Relaxed structures: amorphous Al0.5Si0.5O0.39N0.91 on 4H-SiC

The learned potential PET-MAD made the insulator by melting and quenching. DFT then relaxed each cell, the stacks only partly.

A periodic stack with two interfaces, and hydrogen caps where the channel is cut (Al27C120H24N55O24Si147), relaxed in r2SCAN:
397
Lattice="9.2284 5.328 0 -9.2284 5.328 0 0 0 44.805" pbc="T T T"
Si -1.539 2.672 0.043
Si 4.581 2.678 -0.004
Si 0.012 5.308 0.01
Si 3.064 5.354 -0.001
Si -3.024 5.392 0.108
Si -1.573 8.057 0.101
C -7.691 4.455 0.527
C -3.084 1.806 0.61
C 0.003 1.801 0.622
C 3.057 1.769 0.629
C -4.585 4.477 0.614
C 4.631 4.471 0.577
C -0.004 7.107 0.606
C 3.087 7.137 0.576
C -1.526 4.439 0.659
C 1.55 4.44 0.656
C 7.695 4.499 0.677
C -3.097 7.141 0.677
Si -3.081 1.782 2.507
Si 0.002 1.778 2.519
Si -7.691 4.442 2.475
Si -4.612 4.447 2.507
Si -1.534 4.434 2.539
Si 1.541 4.436 2.522
Si 4.62 4.446 2.494
Si 7.692 4.455 2.535
Si -6.159 7.099 2.511
Si -3.086 7.11 2.542
Si 0.008 7.1 2.504
Si 3.079 7.111 2.486
C -1.538 0.888 3.142
C 1.538 0.888 3.142
C -6.152 3.552 3.142
C -3.076 3.552 3.142
C 0 3.552 3.142
C 3.076 3.552 3.142
C 6.152 3.552 3.142
C -4.614 6.216 3.142
C -1.538 6.216 3.142
C 1.538 6.216 3.142
C 4.614 6.216 3.142
C 0 8.88 3.142
Si -1.538 0.888 5.036
Si 1.538 0.888 5.036
Si -6.152 3.552 5.036
Si -3.076 3.552 5.036
Si 0 3.552 5.036
Si 3.076 3.552 5.036
Si 6.152 3.552 5.036
Si -4.614 6.216 5.036
Si -1.538 6.216 5.036
Si 1.538 6.216 5.036
Si 4.614 6.216 5.036
Si 0 8.88 5.036
C -3.076 1.776 5.666
C 0 1.776 5.666
C 3.076 1.776 5.666
C -7.69 4.44 5.666
C -4.614 4.44 5.666
C -1.538 4.44 5.666
C 1.538 4.44 5.666
C 4.614 4.44 5.666
C 7.69 4.44 5.666
C -3.076 7.104 5.666
C 0 7.104 5.666
C 3.076 7.104 5.666
Si -3.076 1.776 7.554
Si 0 1.776 7.554
Si 3.076 1.776 7.554
Si -7.69 4.44 7.554
Si -4.614 4.44 7.554
Si -1.538 4.44 7.554
Si 1.538 4.44 7.554
Si 4.614 4.44 7.554
Si 7.69 4.44 7.554
Si -3.076 7.104 7.554
Si 0 7.104 7.554
Si 3.076 7.104 7.554
C 0 0 8.178
C -4.614 2.664 8.178
C -1.538 2.664 8.178
C 1.538 2.664 8.178
C 4.614 2.664 8.178
C -6.152 5.328 8.178
C -3.076 5.328 8.178
C 0 5.328 8.178
C 3.076 5.328 8.178
C 6.152 5.328 8.178
C -1.538 7.992 8.178
C 1.538 7.992 8.178
Si 0 0 10.071
Si -4.614 2.664 10.071
Si -1.538 2.664 10.071
Si 1.538 2.664 10.071
Si 4.614 2.664 10.071
Si -6.152 5.328 10.071
Si -3.076 5.328 10.071
Si 0 5.328 10.071
Si 3.076 5.328 10.071
Si 6.152 5.328 10.071
Si -1.538 7.992 10.071
Si 1.538 7.992 10.071
C -3.076 1.776 10.702
C 0 1.776 10.702
C 3.076 1.776 10.702
C -7.69 4.44 10.702
C -4.614 4.44 10.702
C -1.538 4.44 10.702
C 1.538 4.44 10.702
C 4.614 4.44 10.702
C 7.69 4.44 10.702
C -3.076 7.104 10.702
C 0 7.104 10.702
C 3.076 7.104 10.702
H -3.076 1.776 11.772
H 0 1.776 11.772
H 3.076 1.776 11.772
H -7.69 4.44 11.772
H -4.614 4.44 11.772
H -1.538 4.44 11.772
H 1.538 4.44 11.772
H 4.614 4.44 11.772
H 7.69 4.44 11.772
H -3.076 7.104 11.772
H 0 7.104 11.772
H 3.076 7.104 11.772
H -3.076 1.776 15.632
H 0 1.776 15.632
H 3.076 1.776 15.632
H -7.69 4.44 15.632
H -4.614 4.44 15.632
H -1.538 4.44 15.632
H 1.538 4.44 15.632
H 4.614 4.44 15.632
H 7.69 4.44 15.632
H -3.076 7.104 15.632
H 0 7.104 15.632
H 3.076 7.104 15.632
C -3.076 1.776 16.702
C 0 1.776 16.702
C 3.076 1.776 16.702
C -7.69 4.44 16.702
C -4.614 4.44 16.702
C -1.538 4.44 16.702
C 1.538 4.44 16.702
C 4.614 4.44 16.702
C 7.69 4.44 16.702
C -3.076 7.104 16.702
C 0 7.104 16.702
C 3.076 7.104 16.702
Si 0 0 17.333
Si -4.614 2.664 17.333
Si -1.538 2.664 17.333
Si 1.538 2.664 17.333
Si 4.614 2.664 17.333
Si -6.152 5.328 17.333
Si -3.076 5.328 17.333
Si 0 5.328 17.333
Si 3.076 5.328 17.333
Si 6.152 5.328 17.333
Si -1.538 7.992 17.333
Si 1.538 7.992 17.333
C 0 0 19.227
C -4.614 2.664 19.227
C -1.538 2.664 19.227
C 1.538 2.664 19.227
C 4.614 2.664 19.227
C -6.152 5.328 19.227
C -3.076 5.328 19.227
C 0 5.328 19.227
C 3.076 5.328 19.227
C 6.152 5.328 19.227
C -1.538 7.992 19.227
C 1.538 7.992 19.227
Si -3.076 1.776 19.85
Si 0 1.776 19.85
Si 3.076 1.776 19.85
Si -7.69 4.44 19.85
Si -4.614 4.44 19.85
Si -1.538 4.44 19.85
Si 1.538 4.44 19.85
Si 4.614 4.44 19.85
Si 7.69 4.44 19.85
Si -3.076 7.104 19.85
Si 0 7.104 19.85
Si 3.076 7.104 19.85
C -3.076 1.776 21.738
C 0 1.776 21.738
C 3.076 1.776 21.738
C -7.69 4.44 21.738
C -4.614 4.44 21.738
C -1.538 4.44 21.738
C 1.538 4.44 21.738
C 4.614 4.44 21.738
C 7.69 4.44 21.738
C -3.076 7.104 21.738
C 0 7.104 21.738
C 3.076 7.104 21.738
Si -1.538 0.888 22.369
Si 1.538 0.888 22.369
Si -6.152 3.552 22.369
Si -3.076 3.552 22.369
Si 0 3.552 22.369
Si 3.076 3.552 22.369
Si 6.152 3.552 22.369
Si -4.614 6.216 22.369
Si -1.538 6.216 22.369
Si 1.538 6.216 22.369
Si 4.614 6.216 22.369
Si 0 8.88 22.369
C -1.538 0.888 24.262
C 1.538 0.888 24.262
C -6.152 3.552 24.262
C -3.076 3.552 24.262
C 0 3.552 24.262
C 3.076 3.552 24.262
C 6.152 3.552 24.262
C -4.614 6.216 24.262
C -1.538 6.216 24.262
C 1.538 6.216 24.262
C 4.614 6.216 24.262
C 0 8.88 24.262
Si -3.071 1.774 24.914
Si 0.012 1.769 24.909
Si -4.617 4.429 24.907
Si -1.542 4.437 24.9
Si 1.535 4.438 24.9
Si 4.623 4.445 24.863
Si 7.69 4.44 24.899
Si -6.156 7.089 24.884
Si -3.071 7.101 24.871
Si -0.009 7.092 24.895
Si 3.073 7.105 24.879
Si 1.528 9.763 24.904
C 4.635 4.447 26.711
C -6.145 7.054 26.746
C -3.067 7.09 26.747
C 0.031 1.756 26.806
C -4.62 4.392 26.816
C -1.561 4.42 26.79
C 1.535 4.434 26.802
C -0.04 7.053 26.801
C 3.062 7.095 26.754
C 1.5 9.726 26.772
C -1.54 9.761 26.812
C -3.051 1.764 26.855
Si -4.618 7.985 27.283
Si -1.475 2.666 27.432
Si 1.589 2.652 27.419
Si -3.111 5.319 27.426
Si 3.098 5.324 27.354
Si 1.495 7.94 27.409
Si 4.594 7.942 27.393
Si -1.555 7.992 27.379
Si -6.181 5.258 27.451
Si -0.03 5.261 27.455
Si 6.163 5.303 27.46
Si -0.006 10.636 27.485
O -1.207 2.81 29.05
N 4.656 2.769 28.996
N 1.817 2.677 29.144
N -6.358 5.089 29.122
N 3.339 5.215 29.064
N -3.222 5.624 29.107
N 1.371 7.749 29.116
O 4.438 7.683 29.082
N -0.172 5.293 29.241
N 9.122 5.349 29.246
N -1.605 8.049 29.238
N 6.205 5.358 29.276
Si 3.232 3.58 29.635
Si -3.248 7.271 29.669
Si 4.654 6.108 29.779
Al -7.632 6.219 29.803
Si 0.005 6.942 29.758
Si 7.72 4.608 29.952
Al 2.675 8.796 29.998
Si -0.771 3.901 30.186
Si -3.56 5.13 30.75
N -2.221 4.13 31.084
O 3.491 3.713 31.21
O 4.389 6.418 31.311
N -3.609 6.808 31.271
O -0.102 6.959 31.343
N -4.898 4.355 31.51
N -6.922 6.605 31.627
N 1.758 9.187 31.582
N -1.351 9.623 31.686
N -0.145 3.055 31.77
Al -5.087 7.627 31.929
Si -6.41 5.001 32.129
Al 0.201 8.474 32.084
Si -1.859 3.118 32.412
Si 1.009 2.015 32.52
N -2.454 1.516 32.733
Al 4.925 6.572 32.935
Si 7.693 5.43 32.959
O 0.058 0.705 33.051
Al -4.508 3.997 33.321
N 4.068 2.713 33.699
N -2.716 3.962 33.719
O 2.352 5.349 33.681
N -5.825 5.215 33.837
O 0.733 7.819 33.815
O 4.941 5.133 33.902
N 3.673 7.798 33.892
N 1.578 2.149 34.193
Si 3.614 4.282 34.165
Si 2.178 6.919 34.156
Si -6.008 6.801 34.451
N 7.87 4.882 34.719
Al 0.32 0.739 34.879
O -0.332 4.218 35.017
Si -1.939 4.146 35.186
Al -0.081 8.824 35.203
Al 2.934 8.925 35.48
Al 1.126 3.444 35.57
N -7.887 4.636 35.665
N 2.999 4.1 35.872
N 2.153 7.038 35.932
O -2.1 2.619 36.089
Al 6.48 5.012 36.167
N -5.62 6.681 36.187
O 5.06 6.178 36.285
N -2.56 5.202 36.352
O -0.476 7.652 36.409
N 0.503 1.87 36.468
O 5.551 3.516 36.496
Al 3.365 5.792 36.718
Si 4.053 2.971 36.78
Al -3.719 2.41 36.922
N -5.068 3.712 36.858
Al -4.281 5.412 36.899
Al -7.409 5.931 36.915
Si 0.809 6.924 37.091
Si -0.958 2.049 37.306
Al -1.269 5.06 37.621
N 0.538 5.324 37.614
N 7.459 5.915 37.678
N -0.916 3.337 38.448
N 3.639 2.905 38.459
N 3.399 5.805 38.545
N -7.122 5.612 38.616
N 1.105 7.762 38.606
O -3.551 2.607 38.664
Al -4.933 3.693 38.913
N -4.462 5.59 38.853
O -1.806 6.19 38.999
O 5.745 4.546 39.224
Si 4.13 4.409 39.323
Si 7.225 5.21 39.26
Si -5.915 6.65 39.253
O -0.96 9.288 39.341
Al 0.565 4.446 39.401
Si 2.369 6.798 39.523
Al -0.664 7.57 39.463
Al 1.512 9.444 39.468
Al -2.09 2.747 39.782
Si -3.119 5.66 39.955
N 3.072 8.347 40.179
N 1.46 5.725 40.449
N 7.422 6.368 40.594
N -2.835 4.164 40.668
O 0.025 3.457 40.823
O 3.728 4.224 40.824
N -6.262 6.81 40.894
O 1.016 9.896 41.087
N -3.483 6.764 41.199
N -0.665 7.281 41.246
Al -7.655 6.078 42.044
Al 0.855 6.355 42.038
Si -5.04 6.654 42.076
Si -2.09 7.005 42.196
Al 3.112 8.722 42.153
Si -1.622 0.946 42.318
Al 3.11 3.76 42.335
Al -0.086 8.913 42.268
Si 0.04 3.538 42.436
Al -3.045 3.785 42.414
N -6.057 5.339 42.939
N -0.168 0.148 42.994
N -1.482 2.678 42.984
N 1.46 2.68 42.982
N -4.537 2.918 43.003
N 1.5 7.958 42.954
N 4.356 2.635 43.124
N 0.002 5.109 43.095
O 6.373 5.584 43.14
O 2.925 5.28 43.186
O -2.791 5.473 43.226
N -1.665 8.222 43.245
Si -4.6 2.709 44.706
Si -6.112 5.34 44.737
Si 1.533 7.978 44.724
Si -0.033 0.044 44.782
Si 1.545 2.673 44.79
Si 6.177 5.37 44.78

A periodic stack with two interfaces, and hydrogen caps where the channel is cut (Al27C120H24N55O24Si147), relaxed in r2SCAN:
397
Lattice="9.2284 5.328 0 -9.2284 5.328 0 0 0 44.6728" pbc="T T T"
Si -3.116 5.308 0.04
Si 0.057 5.315 0.032
Si 9.167 5.323 0.008
Si -1.465 2.669 0.078
Si -6.186 5.284 0.107
C 3.11 7.117 0.523
C -3.039 1.767 0.603
C 1.601 4.413 0.581
C 4.639 4.436 0.58
C -1.524 4.454 0.619
C 0.006 7.089 0.624
C -1.546 9.708 0.583
C 1.47 9.752 0.641
C 0.026 1.747 0.661
C -4.618 4.405 0.675
C -6.122 7.076 0.665
C -3.088 7.072 0.673
Si -3.075 1.775 2.509
Si 0.009 1.768 2.533
Si -4.613 4.431 2.537
Si -1.538 4.448 2.519
Si 1.558 4.433 2.494
Si 4.616 4.438 2.494
Si -6.143 7.103 2.525
Si -3.082 7.097 2.532
Si -0.002 7.103 2.515
Si 3.085 7.104 2.48
Si -1.538 9.754 2.508
Si 1.517 9.767 2.528
C -1.538 0.888 3.142
C 1.538 0.888 3.142
C -6.152 3.552 3.142
C -3.076 3.552 3.142
C 0 3.552 3.142
C 3.076 3.552 3.142
C 6.152 3.552 3.142
C -4.614 6.216 3.142
C -1.538 6.216 3.142
C 1.538 6.216 3.142
C 4.614 6.216 3.142
C 0 8.88 3.142
Si -1.538 0.888 5.036
Si 1.538 0.888 5.036
Si -6.152 3.552 5.036
Si -3.076 3.552 5.036
Si 0 3.552 5.036
Si 3.076 3.552 5.036
Si 6.152 3.552 5.036
Si -4.614 6.216 5.036
Si -1.538 6.216 5.036
Si 1.538 6.216 5.036
Si 4.614 6.216 5.036
Si 0 8.88 5.036
C -3.076 1.776 5.666
C 0 1.776 5.666
C 3.076 1.776 5.666
C -7.69 4.44 5.666
C -4.614 4.44 5.666
C -1.538 4.44 5.666
C 1.538 4.44 5.666
C 4.614 4.44 5.666
C 7.69 4.44 5.666
C -3.076 7.104 5.666
C 0 7.104 5.666
C 3.076 7.104 5.666
Si -3.076 1.776 7.554
Si 0 1.776 7.554
Si 3.076 1.776 7.554
Si -7.69 4.44 7.554
Si -4.614 4.44 7.554
Si -1.538 4.44 7.554
Si 1.538 4.44 7.554
Si 4.614 4.44 7.554
Si 7.69 4.44 7.554
Si -3.076 7.104 7.554
Si 0 7.104 7.554
Si 3.076 7.104 7.554
C 0 0 8.178
C -4.614 2.664 8.178
C -1.538 2.664 8.178
C 1.538 2.664 8.178
C 4.614 2.664 8.178
C -6.152 5.328 8.178
C -3.076 5.328 8.178
C 0 5.328 8.178
C 3.076 5.328 8.178
C 6.152 5.328 8.178
C -1.538 7.992 8.178
C 1.538 7.992 8.178
Si 0 0 10.071
Si -4.614 2.664 10.071
Si -1.538 2.664 10.071
Si 1.538 2.664 10.071
Si 4.614 2.664 10.071
Si -6.152 5.328 10.071
Si -3.076 5.328 10.071
Si 0 5.328 10.071
Si 3.076 5.328 10.071
Si 6.152 5.328 10.071
Si -1.538 7.992 10.071
Si 1.538 7.992 10.071
C -3.076 1.776 10.702
C 0 1.776 10.702
C 3.076 1.776 10.702
C -7.69 4.44 10.702
C -4.614 4.44 10.702
C -1.538 4.44 10.702
C 1.538 4.44 10.702
C 4.614 4.44 10.702
C 7.69 4.44 10.702
C -3.076 7.104 10.702
C 0 7.104 10.702
C 3.076 7.104 10.702
H -3.076 1.776 11.772
H 0 1.776 11.772
H 3.076 1.776 11.772
H -7.69 4.44 11.772
H -4.614 4.44 11.772
H -1.538 4.44 11.772
H 1.538 4.44 11.772
H 4.614 4.44 11.772
H 7.69 4.44 11.772
H -3.076 7.104 11.772
H 0 7.104 11.772
H 3.076 7.104 11.772
H -3.076 1.776 15.632
H 0 1.776 15.632
H 3.076 1.776 15.632
H -7.69 4.44 15.632
H -4.614 4.44 15.632
H -1.538 4.44 15.632
H 1.538 4.44 15.632
H 4.614 4.44 15.632
H 7.69 4.44 15.632
H -3.076 7.104 15.632
H 0 7.104 15.632
H 3.076 7.104 15.632
C -3.076 1.776 16.702
C 0 1.776 16.702
C 3.076 1.776 16.702
C -7.69 4.44 16.702
C -4.614 4.44 16.702
C -1.538 4.44 16.702
C 1.538 4.44 16.702
C 4.614 4.44 16.702
C 7.69 4.44 16.702
C -3.076 7.104 16.702
C 0 7.104 16.702
C 3.076 7.104 16.702
Si 0 0 17.333
Si -4.614 2.664 17.333
Si -1.538 2.664 17.333
Si 1.538 2.664 17.333
Si 4.614 2.664 17.333
Si -6.152 5.328 17.333
Si -3.076 5.328 17.333
Si 0 5.328 17.333
Si 3.076 5.328 17.333
Si 6.152 5.328 17.333
Si -1.538 7.992 17.333
Si 1.538 7.992 17.333
C 0 0 19.227
C -4.614 2.664 19.227
C -1.538 2.664 19.227
C 1.538 2.664 19.227
C 4.614 2.664 19.227
C -6.152 5.328 19.227
C -3.076 5.328 19.227
C 0 5.328 19.227
C 3.076 5.328 19.227
C 6.152 5.328 19.227
C -1.538 7.992 19.227
C 1.538 7.992 19.227
Si -3.076 1.776 19.85
Si 0 1.776 19.85
Si 3.076 1.776 19.85
Si -7.69 4.44 19.85
Si -4.614 4.44 19.85
Si -1.538 4.44 19.85
Si 1.538 4.44 19.85
Si 4.614 4.44 19.85
Si 7.69 4.44 19.85
Si -3.076 7.104 19.85
Si 0 7.104 19.85
Si 3.076 7.104 19.85
C -3.076 1.776 21.738
C 0 1.776 21.738
C 3.076 1.776 21.738
C -7.69 4.44 21.738
C -4.614 4.44 21.738
C -1.538 4.44 21.738
C 1.538 4.44 21.738
C 4.614 4.44 21.738
C 7.69 4.44 21.738
C -3.076 7.104 21.738
C 0 7.104 21.738
C 3.076 7.104 21.738
Si -1.538 0.888 22.369
Si 1.538 0.888 22.369
Si -6.152 3.552 22.369
Si -3.076 3.552 22.369
Si 0 3.552 22.369
Si 3.076 3.552 22.369
Si 6.152 3.552 22.369
Si -4.614 6.216 22.369
Si -1.538 6.216 22.369
Si 1.538 6.216 22.369
Si 4.614 6.216 22.369
Si 0 8.88 22.369
C -1.538 0.888 24.262
C 1.538 0.888 24.262
C -6.152 3.552 24.262
C -3.076 3.552 24.262
C 0 3.552 24.262
C 3.076 3.552 24.262
C 6.152 3.552 24.262
C -4.614 6.216 24.262
C -1.538 6.216 24.262
C 1.538 6.216 24.262
C 4.614 6.216 24.262
C 0 8.88 24.262
Si -3.077 1.776 24.89
Si -0.003 1.787 24.916
Si -4.608 4.439 24.913
Si -1.536 4.442 24.925
Si 1.532 4.438 24.895
Si 7.686 4.443 24.878
Si -7.692 4.452 24.904
Si 4.613 4.452 24.86
Si -6.156 7.096 24.906
Si -3.072 7.102 24.884
Si -0.012 7.101 24.909
Si 3.074 7.107 24.869
C 4.598 4.49 26.728
C 3.052 7.129 26.738
C -0.024 1.814 26.805
C -4.603 4.44 26.827
C 1.532 4.446 26.777
C -7.708 4.479 26.798
C -1.543 4.461 26.814
C 7.671 4.457 26.76
C -6.152 7.095 26.798
C -3.08 7.128 26.753
C -0.034 7.118 26.815
C 6.131 7.107 26.783
Si 4.614 2.706 27.323
Si 3.047 5.353 27.32
Si -0.039 0.045 27.406
Si 6.144 5.345 27.372
Si -1.565 8.028 27.396
Si 1.503 8.025 27.366
Si 4.589 7.984 27.378
Si -1.593 2.686 27.496
Si 1.539 2.664 27.459
Si -6.14 5.315 27.453
Si 0.009 5.333 27.494
Si -3.067 5.379 27.476
N 4.797 2.958 28.974
O 1.591 7.952 28.964
O -6.061 5.181 29.078
N 3.104 5.334 29.133
N 8.966 5.434 29.109
O 4.487 7.723 29.064
O -1.662 8.291 29.096
N 1.571 2.677 29.171
N -1.876 2.773 29.19
N 0.073 5.194 29.212
N -2.912 5.576 29.177
N 6.118 5.318 29.262
Al -1.541 4.498 29.713
Si 4.55 4.45 29.663
Al 1.552 4.357 29.819
Si 7.756 4.484 29.785
Al 2.863 7.169 29.773
Al -3.451 7.102 29.929
Al 6.009 7.152 29.971
Al 0.799 1.338 30.057
Si -5.969 5.343 30.723
O -5.158 6.766 30.881
N 4.279 4.276 31.31
N -7.525 5.559 31.27
N -4.734 4.37 31.524
N 2.628 7.433 31.55
N -1.22 9.685 31.489
O -0.181 2.018 31.564
O -1.582 4.409 31.571
N 5.314 6.931 31.736
N -2.951 7.317 31.825
Al 4.443 2.627 32.075
Al -3.144 5.282 32.127
Si 4.086 8.154 32.136
Al 0.167 0.173 32.17
Si -0.342 3.508 32.304
N 1.155 4.436 32.297
Si 4.768 5.448 32.446
Si -2.15 8.709 32.532
Al 1.754 6.276 32.651
N 5.846 4.397 33.307
O 3.445 2.52 33.563
N 3.398 5.591 33.565
O -0.809 3.191 33.795
Al 2.371 3.992 33.785
O 0.171 0.148 33.864
N -5.187 2.997 33.904
N -3.129 5.234 33.978
N -1.63 8.258 34.199
N 1.432 7.031 34.409
Si 3.163 7.005 34.627
Si -4.147 4.068 34.754
Si 6.261 4.029 34.901
Al -2.566 6.737 34.929
Al -5.455 6.817 35.048
Al 0.048 7.992 35.126
Si -8.509 5.698 35.335
Al -1.363 2.889 35.359
O -3.177 2.787 35.587
O 1.87 3.995 35.648
N 2.092 1.361 35.688
N -3.974 8.008 35.708
N -4.911 5.156 35.819
N 6.538 5.328 35.941
N 0.614 9.486 36.096
N -0.286 1.615 36.18
N 3.848 6.574 36.168
N -1.425 6.794 36.373
Si 1.244 2.588 36.516
O -0.877 4.123 36.472
Si 5.535 6.66 36.488
Al 2.704 5.277 36.852
Si -1.574 5.305 37.233
Al 7.84 5.8 37.248
Si 4.916 2.927 37.445
Si -4.777 5.171 37.482
O 3.742 4.048 37.646
Al 1.376 9.414 37.742
O -3.113 4.83 37.783
N 6.418 6.814 38
Al -1.549 7.678 38.021
N 1.389 2.815 38.191
N -4.812 6.75 38.222
N -5.963 4.145 38.285
N 1.809 5.688 38.376
N -2.968 8.826 38.394
N 9.148 5.342 38.592
N 0.166 8.197 38.667
N -1.059 5.894 38.752
Al 0.606 1.575 39.129
Si 0.558 6.511 39.084
Al 2.377 4.062 39.23
Si 6.155 7.057 39.671
Si -0.357 9.462 39.803
Si -5.347 3.796 39.873
Si 5.685 4.183 39.943
Al -2.259 5.071 39.942
Si -4.654 6.824 39.978
N -3.591 3.406 40.089
N 4.137 3.205 40.295
N 5.075 5.799 40.283
N -3.074 6.667 40.637
N -5.372 5.337 40.733
N -1.839 9.568 40.702
O 0.93 1.444 40.789
N 0.554 6.737 40.802
N 3.072 7.935 40.819
N -1.808 1.63 40.926
O 0.88 9.473 40.94
N 1.611 4.149 40.999
N -1.046 4.27 41.1
Si 1.508 7.994 41.431
Si 0.35 5.22 41.5
Al 0.221 2.838 41.749
Al 4.149 6.656 41.711
Al -2.478 3.196 41.867
Si 7.526 5.528 41.881
Al 3.151 3.477 42.014
Al -7.622 5.898 42.162
Si -3.167 7.02 42.324
Si -4.87 4.647 42.352
N -4.307 2.877 42.804
O 3.387 5.354 42.874
O 9.009 5.444 42.916
N -4.533 7.943 42.909
N 1.665 2.384 42.959
N -3.381 5.37 42.966
O 6.348 5.417 43.01
O -1.787 7.638 43.034
O 1.426 7.953 43.036
O -1.263 2.716 43.13
N -6.307 5.053 43.108
O 0.258 5.356 43.108
Si -4.536 2.689 44.594
Si 3.141 5.338 44.584
Si -4.599 7.956 44.634
Si 1.59 2.591 44.657
Si 6.186 5.315 44.666
Si -1.572 7.894 44.662
Si 1.522 7.986 44.663
